Relaxed crystal structures

Ta2Sb3S4 (P-3m1), relaxed in r2SCAN+D4:
{"group": "P-3m1", "cell": {"a": 3.324, "c": 20.273}, "sites": [["Ta", "2c", 0, 0, 0.1485], ["S", "2d", "1/3", "2/3", 0.0728], ["S", "2d", "1/3", "2/3", 0.2251], ["Sb", "2d", "1/3", "2/3", 0.3599], ["Sb", "1b", 0, 0, 0.5]]}

Ta2Sb3S4 (P-1), relaxed in r2SCAN+D4:
{"group": "P-1", "cell": {"a": 6.786, "b": 6.793, "c": 21.629, "alpha": 87.25, "beta": 84.1, "gamma": 60.04}, "sites": [["Ta", "2i", 0.0454, 0.001, 0.3587], ["Ta", "2i", 0.0472, 0.4963, 0.3587], ["Ta", "2i", 0.4512, 0.5048, 0.6414], ["Ta", "2i", 0.4536, 0.9969, 0.6413], ["Sb", "2i", 0.0173, 0.1699, 0.9425], ["Sb", "2i", 0.0447, 0.4883, 0.8577], ["Sb", "2i", 0.2702, 0.8363, 0.1424], ["Sb", "2i", 0.3124, 0.1653, 0.0671], ["Sb", "2i", 0.356, 0.5002, 0.9315], ["Sb", "2i", 0.364, 0.8496, 0.8581], ["S", "2i", 0.0954, 0.1695, 0.7131], ["S", "2i", 0.0951, 0.6715, 0.7131], ["S", "2i", 0.1429, 0.1678, 0.5708], ["S", "2i", 0.1431, 0.6678, 0.5704], ["S", "2i", 0.3555, 0.3339, 0.4296], ["S", "2i", 0.3582, 0.8319, 0.4289], ["S", "2i", 0.4013, 0.3336, 0.2869], ["S", "2i", 0.4071, 0.8306, 0.2876]]}

Ti2Sb3S4 (P-1), relaxed in r2SCAN+D4:
{"group": "P-1", "cell": {"a": 6.95, "b": 6.949, "c": 20.893, "alpha": 86.94, "beta": 83.73, "gamma": 60}, "sites": [["Ti", "2i", 0.0454, -0.0016, 0.3629], ["Ti", "2i", 0.5462, -0.0003, 0.3629], ["Ti", "2i", 0.0441, 0.5005, 0.363], ["Ti", "2i", 0.5456, 0.4995, 0.3619], ["Sb", "2i", 0.9799, 0.8308, 0.0591], ["Sb", "2i", 0.3111, 0.1647, 0.0677], ["Sb", "2i", 0.6438, 0.4987, 0.0665], ["Sb", "2i", 0.9506, 0.5091, 0.1433], ["Sb", "2i", 0.2744, 0.8312, 0.1432], ["Sb", "2i", 0.6314, 0.1555, 0.1433], ["S", "2i", 0.3986, 0.3345, 0.2953], ["S", "2i", 0.9013, 0.3304, 0.2954], ["S", "2i", 0.4027, 0.8331, 0.2954], ["S", "2i", 0.9012, 0.8327, 0.2947], ["S", "2i", 0.1903, 0.1665, 0.4285], ["S", "2i", 0.6904, 0.1667, 0.4285], ["S", "2i", 0.1905, 0.6662, 0.4285], ["S", "2i", 0.6899, 0.6667, 0.4285]]}

Ti2Sb3Se2S2 (P-1), relaxed in r2SCAN+D4:
{"group": "P-1", "cell": {"a": 7.053, "b": 7.054, "c": 21.328, "alpha": 86.98, "beta": 83.76, "gamma": 60}, "sites": [["Ti", "2i", 0.0442, -0.0016, 0.3682], ["Ti", "2i", 0.5442, 0.0001, 0.3682], ["Ti", "2i", 0.0425, 0.5001, 0.3682], ["Ti", "2i", 0.5439, 0.4994, 0.3677], ["Sb", "2i", 0.9814, 0.8314, 0.057], ["Sb", "2i", 0.3129, 0.1656, 0.0641], ["Sb", "2i", 0.6455, 0.4993, 0.0637], ["Sb", "2i", 0.9539, 0.5083, 0.1377], ["Sb", "2i", 0.2778, 0.833, 0.1376], ["Sb", "2i", 0.6321, 0.157, 0.1377], ["Se", "2i", 0.399, 0.3347, 0.2939], ["Se", "2i", 0.9021, 0.3298, 0.2939], ["Se", "2i", 0.404, 0.8328, 0.2939], ["Se", "2i", 0.902, 0.8323, 0.2931], ["S", "2i", 0.1899, 0.1666, 0.4297], ["S", "2i", 0.6904, 0.1666, 0.4297], ["S", "2i", 0.1899, 0.6661, 0.4297], ["S", "2i", 0.6894, 0.6671, 0.4297]]}

TiSeS (P-3m1), relaxed in r2SCAN+D4:
{"group": "P-3m1", "cell": {"a": 3.478, "c": 12.01}, "sites": [["Ti", "2c", 0, 0, 0.2352], ["S", "2d", "1/3", "2/3", 0.1244], ["Se", "2d", "2/3", "1/3", 0.3675]]}

TaMoSb3S4 (P-1), relaxed in r2SCAN+D4:
{"group": "P-1", "cell": {"a": 6.69, "b": 6.695, "c": 21.52, "alpha": 87.2, "beta": 83.96, "gamma": 60.06}, "sites": [["Ta", "2i", 0.0501, -0.0055, 0.3606], ["Ta", "2i", 0.5496, -0.0023, 0.3605], ["Mo", "2i", 0.0459, 0.5002, 0.3599], ["Mo", "2i", 0.5479, 0.4993, 0.3597], ["Sb", "2i", 0.0161, 0.1719, 0.9408], ["Sb", "2i", 0.0426, 0.4875, 0.8518], ["Sb", "2i", 0.2656, 0.8376, 0.1468], ["Sb", "2i", 0.3148, 0.1655, 0.0706], ["Sb", "2i", 0.3536, 0.5024, 0.9264], ["Sb", "2i", 0.3608, 0.8555, 0.8525], ["S", "2i", 0.0922, 0.1724, 0.7116], ["S", "2i", 0.095, 0.6698, 0.7099], ["S", "2i", 0.1413, 0.1709, 0.5687], ["S", "2i", 0.1443, 0.6651, 0.5701], ["S", "2i", 0.3546, 0.3371, 0.4299], ["S", "2i", 0.36, 0.8289, 0.431], ["S", "2i", 0.4016, 0.3353, 0.29], ["S", "2i", 0.4102, 0.8276, 0.2889]]}

NbMoSb3Se2S2 (P-1), relaxed in r2SCAN+D4:
{"group": "P-1", "cell": {"a": 6.821, "b": 6.822, "c": 21.805, "alpha": 87.25, "beta": 83.95, "gamma": 60.03}, "sites": [["Nb", "2i", 0.0496, -0.0085, 0.3672], ["Nb", "2i", 0.5485, -0.0048, 0.3672], ["Mo", "2i", 0.0437, 0.4998, 0.366], ["Mo", "2i", 0.5459, 0.4991, 0.3661], ["Sb", "2i", 0.9815, 0.83, 0.058], ["Sb", "2i", 0.3118, 0.1658, 0.067], ["Sb", "2i", 0.6435, 0.4995, 0.0695], ["Sb", "2i", 0.9553, 0.5114, 0.142], ["Sb", "2i", 0.2682, 0.8382, 0.1415], ["Sb", "2i", 0.6335, 0.1502, 0.1414], ["Se", "2i", 0.4013, 0.3352, 0.2907], ["Se", "2i", 0.9047, 0.3292, 0.2908], ["Se", "2i", 0.4117, 0.8246, 0.2891], ["Se", "2i", 0.9088, 0.825, 0.2886], ["S", "2i", 0.3524, 0.339, 0.433], ["S", "2i", 0.854, 0.3363, 0.433], ["S", "2i", 0.3607, 0.8259, 0.4344], ["S", "2i", 0.8591, 0.826, 0.4345]]}

Ta2Sb3Se2S2 (P-1), relaxed in r2SCAN+D4:
{"group": "P-1", "cell": {"a": 6.893, "b": 6.898, "c": 22.14, "alpha": 87.32, "beta": 84.2, "gamma": 60.04}, "sites": [["Ta", "2i", 0.0443, -0.0015, 0.3648], ["Ta", "2i", 0.0444, 0.4962, 0.3648], ["Ta", "2i", 0.5445, 0.0006, 0.3648], ["Ta", "2i", 0.5459, 0.4956, 0.3649], ["Sb", "2i", 0.9819, 0.83, 0.0564], ["Sb", "2i", 0.3134, 0.1649, 0.0637], ["Sb", "2i", 0.6448, 0.4987, 0.0649], ["Sb", "2i", 0.9566, 0.5088, 0.1366], ["Sb", "2i", 0.2751, 0.8356, 0.1365], ["Sb", "2i", 0.6344, 0.1531, 0.1365], ["Se", "2i", 0.4011, 0.3321, 0.2879], ["Se", "2i", 0.9039, 0.3273, 0.2879], ["Se", "2i", 0.4061, 0.8296, 0.2884], ["Se", "2i", 0.9038, 0.8297, 0.2877], ["S", "2i", 0.3552, 0.3319, 0.4319], ["S", "2i", 0.8566, 0.3302, 0.432], ["S", "2i", 0.3575, 0.8306, 0.4317], ["S", "2i", 0.8565, 0.8306, 0.4319]]}

TiTaSb3S4 (P1), relaxed in r2SCAN+D4:
{"group": "P1", "cell": {"a": 6.861, "b": 6.861, "c": 21.366, "alpha": 91.74, "beta": 88.46, "gamma": 60.04}, "sites": [["Ta", "1a", 0.1064, 0.0603, 0.3615], ["Ta", "1a", 0.5845, 0.059, 0.3615], ["Ta", "1a", 0.0994, 0.5423, 0.3615], ["Ti", "1a", 0.5993, 0.5574, 0.3607], ["Ta", "1a", 0.3804, 0.4384, 0.6435], ["Ti", "1a", 0.881, 0.4381, 0.6436], ["Ti", "1a", 0.3802, 0.9378, 0.6437], ["Ti", "1a", 0.8799, 0.939, 0.6437], ["Sb", "1a", 0.9761, 0.8395, 0.0603], ["Sb", "1a", 0.3105, 0.1756, 0.0711], ["Sb", "1a", 0.6425, 0.5081, 0.072], ["Sb", "1a", 0.964, 0.5356, 0.1455], ["Sb", "1a", 0.2787, 0.8573, 0.1448], ["Sb", "1a", 0.6451, 0.1728, 0.146], ["Sb", "1a", -0.0085, 0.1576, 0.9445], ["Sb", "1a", 0.6575, 0.8211, 0.9367], ["Sb", "1a", 0.3253, 0.4886, 0.9377], ["Sb", "1a", 0.0068, 0.4657, 0.8617], ["Sb", "1a", 0.6833, 0.1413, 0.8624], ["Sb", "1a", 0.3256, 0.818, 0.8616], ["S", "1a", 0.4403, 0.3791, 0.2901], ["S", "1a", 0.9424, 0.3711, 0.2891], ["S", "1a", 0.4463, 0.8742, 0.2889], ["S", "1a", 0.9432, 0.8758, 0.2913], ["S", "1a", 0.4192, 0.4031, 0.4312], ["S", "1a", 0.9155, 0.4001, 0.4322], ["S", "1a", 0.4198, 0.8981, 0.4324], ["S", "1a", 0.9191, 0.9011, 0.4306], ["S", "1a", 0.2248, 0.2585, 0.5768], ["S", "1a", 0.7268, 0.2587, 0.5769], ["S", "1a", 0.2242, 0.761, 0.5769], ["S", "1a", 0.7251, 0.7597, 0.5785], ["S", "1a", 0.0354, 0.1172, 0.7105], ["S", "1a", 0.534, 0.116, 0.7112], ["S", "1a", 0.034, 0.6198, 0.7112], ["S", "1a", 0.538, 0.6162, 0.7112]]}

Ti2Sb3S4 (P-1), relaxed in r2SCAN+D3:
{"group": "P-1", "cell": {"a": 6.93, "b": 6.931, "c": 20.622, "alpha": 86.83, "beta": 83.71, "gamma": 59.99}, "sites": [["Ti", "2i", 0.045, -0.0012, 0.3632], ["Ti", "2i", 0.5458, 0.0005, 0.3633], ["Ti", "2i", 0.0434, 0.5012, 0.3633], ["Ti", "2i", 0.5451, 0.5001, 0.362], ["Sb", "2i", 0.9786, 0.8333, 0.0584], ["Sb", "2i", 0.3089, 0.1681, 0.0685], ["Sb", "2i", 0.6418, 0.5021, 0.067], ["Sb", "2i", 0.9484, 0.5129, 0.1448], ["Sb", "2i", 0.2711, 0.8334, 0.1446], ["Sb", "2i", 0.6322, 0.1561, 0.1444], ["S", "2i", 0.3976, 0.3358, 0.2945], ["S", "2i", 0.9009, 0.331, 0.2945], ["S", "2i", 0.4026, 0.8342, 0.2946], ["S", "2i", 0.9006, 0.8336, 0.2938], ["S", "2i", 0.1897, 0.1667, 0.4297], ["S", "2i", 0.6899, 0.167, 0.4297], ["S", "2i", 0.19, 0.6663, 0.4297], ["S", "2i", 0.6892, 0.6669, 0.4297]]}

Ti2Sb3S4 (P-1), relaxed in r2SCAN+D4:
{"group": "P-1", "cell": {"a": 6.914, "b": 6.913, "c": 10.832, "alpha": 89.55, "beta": 90.86, "gamma": 59.99}, "sites": [["Ti", "2i", 0.2504, 0.2488, 0.5024], ["Ti", "2i", 0.7522, 0.2489, 0.5], ["S", "2i", 0.0779, 0.0878, 0.3703], ["S", "2i", 0.5796, 0.0871, 0.371], ["S", "2i", 0.0786, 0.5862, 0.3712], ["S", "2i", 0.5771, 0.5885, 0.3728], ["Sb", "2i", -0.002, 0.8419, 0.0844], ["Sb", "2i", 0.3306, 0.1607, 0.0753], ["Sb", "2i", 0.6803, 0.4901, 0.0693]]}

Ti2Sb3S4 (P21/m), relaxed in r2SCAN+D4:
{"group": "P2_1/m", "cell": {"a": 6.016, "b": 6.717, "c": 20.842, "beta": 90.58}, "sites": [["Ti", "2e", 0.0008, 0.25, 0.1395], ["Ti", "2e", 0.9963, 0.25, 0.8621], ["Ti", "4f", 0.499, 0.0004, 0.1369], ["Sb", "4f", 0.2405, 0.5409, 0.6449], ["Sb", "4f", 0.2441, 0.5389, 0.3573], ["Sb", "4f", 0.256, 0.0335, 0.4986], ["S", "2e", 0.3318, 0.25, 0.9288], ["S", "2e", 0.3362, 0.25, 0.2068], ["S", "2e", 0.6638, 0.25, 0.7943], ["S", "2e", 0.6691, 0.25, 0.0712], ["S", "4f", 0.1661, 0.0005, 0.794], ["S", "4f", 0.1673, 0.0007, 0.0709]]}

Ta2Sb3S4 (P21/m), relaxed in r2SCAN+D4:
{"group": "P2_1/m", "cell": {"a": 5.936, "b": 6.584, "c": 21.102, "beta": 85.89}, "sites": [["Ta", "2e", -0.017, 0.25, 0.1439], ["Ta", "2e", 1.0187, 0.25, 0.8555], ["Ta", "4f", 0.4552, -0.0004, 0.1438], ["Sb", "4f", 0.2271, 0.5309, 0.6536], ["Sb", "4f", 0.274, 0.533, 0.3623], ["Sb", "4f", 0.2499, 0.0314, 0.4996], ["S", "2e", 0.6822, 0.25, 0.9305], ["S", "2e", 0.2829, 0.25, 0.219], ["S", "2e", 0.7176, 0.25, 0.7811], ["S", "2e", 0.32, 0.25, 0.0694], ["S", "4f", 0.2219, -0.0026, 0.7846], ["S", "4f", 0.8146, -0.0004, 0.0736]]}

Nb2Sb3S4 (P21/m), relaxed in r2SCAN+D4:
{"group": "P2_1/m", "cell": {"a": 5.978, "b": 6.626, "c": 20.742, "beta": 86.41}, "sites": [["Nb", "2e", 0.9859, 0.25, 0.1431], ["Nb", "2e", 0.0163, 0.25, 0.8557], ["Nb", "4f", 0.4587, 1.0005, 0.1429], ["Sb", "4f", 0.2295, 0.531, 0.6578], ["Sb", "4f", 0.2712, 0.5338, 0.3584], ["Sb", "4f", 0.2503, 0.0333, 0.4965], ["S", "2e", 0.6834, 0.25, 0.9321], ["S", "2e", 0.2874, 0.25, 0.2192], ["S", "2e", 0.7119, 0.25, 0.7809], ["S", "2e", 0.3192, 0.25, 0.0673], ["S", "4f", 0.2167, 0.9965, 0.784], ["S", "4f", 0.8161, 0.9993, 0.0722]]}

Nb2Sb3S4 (P21/m), relaxed in r2SCAN+D3:
{"group": "P2_1/m", "cell": {"a": 5.966, "b": 6.604, "c": 20.597, "beta": 86.59}, "sites": [["Nb", "2e", 0.9879, 0.25, 0.1421], ["Nb", "2e", 0.0143, 0.25, 0.8567], ["Nb", "4f", 0.4613, 0.0005, 0.1419], ["Sb", "4f", 0.2289, 0.5302, 0.6576], ["Sb", "4f", 0.2708, 0.5332, 0.3574], ["Sb", "4f", 0.2504, 0.0327, 0.4964], ["S", "2e", 0.6821, 0.25, 0.9336], ["S", "2e", 0.2904, 0.25, 0.2188], ["S", "2e", 0.709, 0.25, 0.7814], ["S", "2e", 0.3205, 0.25, 0.0658], ["S", "4f", 0.2139, 0.9966, 0.7845], ["S", "4f", 0.8177, 0.9994, 0.0706]]}

Nb2Sb3S4 (Pm), relaxed in r2SCAN+D4:
{"group": "Pm", "cell": {"a": 5.949, "b": 6.617, "c": 31.719, "beta": 89.87}, "sites": [["Nb", "1a", 0, 0, 0], ["Nb", "1b", -0.0128, 0.5, 0], ["Nb", "2c", 0.5084, 0.2543, 0], ["Nb", "1a", 0.0021, 0, 0.2158], ["Nb", "1b", 0.0123, 0.5, 0.2148], ["Nb", "2c", 0.4961, 0.253, 0.2145], ["Nb", "1a", 0.0098, 0, 0.7842], ["Nb", "1b", 0.0154, 0.5, 0.7849], ["Nb", "2c", 0.5017, 0.2519, 0.7855], ["S", "1a", 0.6657, 0, 0.049], ["S", "1b", 0.6682, 0.5, 0.0496], ["S", "2c", 0.1711, 0.254, 0.0482], ["S", "1a", 0.6671, 0, 0.951], ["S", "1b", 0.6695, 0.5, 0.9503], ["S", "2c", 0.1722, 0.254, 0.9518], ["S", "1a", 0.3357, 0, 0.1655], ["S", "1b", 0.3345, 0.5, 0.1651], ["S", "2c", 0.832, 0.2536, 0.1664], ["S", "1a", 0.3414, 0, 0.8346], ["S", "1b", 0.3375, 0.5, 0.8347], ["S", "2c", 0.8363, 0.2539, 0.8336], ["S", "1a", 0.3329, 0, 0.2631], ["S", "1b", 0.3334, 0.5, 0.264], ["S", "2c", 0.8297, 0.2531, 0.2626], ["S", "1a", 0.3409, 0, 0.7366], ["S", "1b", 0.3395, 0.5, 0.7363], ["S", "2c", 0.8365, 0.2493, 0.7372], ["Sb", "1a", 0.0017, 0, 0.108], ["Sb", "1a", 0.0045, 0, 0.8919], ["Sb", "2c", 0.8259, 0.2838, 0.3539], ["Sb", "2c", 0.8276, 0.2179, 0.4509], ["Sb", "2c", 0.8267, 0.2821, 0.5488], ["Sb", "2c", 0.8244, 0.2162, 0.6457], ["Sb", "2c", 0.327, 0.2159, 0.3567], ["Sb", "2c", 0.3275, 0.2831, 0.4474], ["Sb", "2c", 0.3267, 0.2171, 0.5528], ["Sb", "2c", 0.3251, 0.2838, 0.6434]]}

Nb2Sb3S4 (P21/m), relaxed in r2SCAN+D4:
{"group": "P2_1/m", "cell": {"a": 5.954, "b": 6.612, "c": 42.377, "beta": 87.25}, "sites": [["Nb", "2e", 1.0297, 0.25, 0.0862], ["Nb", "2e", 1.0177, 0.75, 0.0871], ["Nb", "4f", 0.5378, -0.0017, 0.0878], ["Nb", "2e", 0.9834, 0.25, 0.2492], ["Nb", "2e", 0.9911, 0.75, 0.2488], ["Nb", "4f", 0.4759, 0.9982, 0.2484], ["S", "2e", 0.6985, 0.25, 0.0502], ["S", "2e", 0.7075, 0.75, 0.0503], ["S", "4f", 0.2227, -0.0076, 0.051], ["S", "2e", 0.6889, 0.25, 0.1241], ["S", "2e", 0.6878, 0.75, 0.1248], ["S", "4f", 0.1864, 0.9987, 0.1231], ["S", "2e", 0.331, 0.25, 0.2115], ["S", "2e", 0.3255, 0.75, 0.2116], ["S", "4f", 0.8223, 0.9942, 0.2123], ["S", "2e", 0.3011, 0.25, 0.285], ["S", "2e", 0.301, 0.75, 0.2853], ["S", "4f", 0.7987, 0.0005, 0.2844], ["Sb", "2e", 0.0316, 0.25, 0.0094], ["Sb", "2e", 1.0057, 0.25, 0.171], ["Sb", "4f", 0.7904, 0.0355, 0.3525], ["Sb", "4f", 0.7728, 0.5316, 0.4267], ["Sb", "4f", 0.7508, 0.034, 0.4972], ["Sb", "4f", 0.2919, 0.533, 0.3556], ["Sb", "4f", 0.2726, 0.033, 0.4233]]}

Nb2Sb3S4 (P-1), relaxed in r2SCAN+D4:
{"group": "P-1", "cell": {"a": 6.815, "b": 6.826, "c": 21.42, "alpha": 87.11, "beta": 83.91, "gamma": 60.07}, "sites": [["Nb", "2i", 0.0497, -0.0048, 0.3589], ["Nb", "2i", 0.0442, 0.5032, 0.359], ["Nb", "2i", 0.4544, 0.4973, 0.6413], ["Nb", "2i", 0.451, 1.002, 0.6411], ["Sb", "2i", 0.0193, 0.171, 0.9424], ["Sb", "2i", 0.0465, 0.4888, 0.8559], ["Sb", "2i", 0.268, 0.8342, 0.1432], ["Sb", "2i", 0.3115, 0.1647, 0.0685], ["Sb", "2i", 0.3559, 0.5034, 0.9303], ["Sb", "2i", 0.3643, 0.8523, 0.8561], ["S", "2i", 0.0947, 0.1678, 0.7141], ["S", "2i", 0.0943, 0.6718, 0.7132], ["S", "2i", 0.1437, 0.1664, 0.5695], ["S", "2i", 0.1433, 0.6681, 0.5702], ["S", "2i", 0.356, 0.334, 0.4299], ["S", "2i", 0.3576, 0.8334, 0.4303], ["S", "2i", 0.4018, 0.3345, 0.2868], ["S", "2i", 0.4079, 0.8326, 0.2863]]}
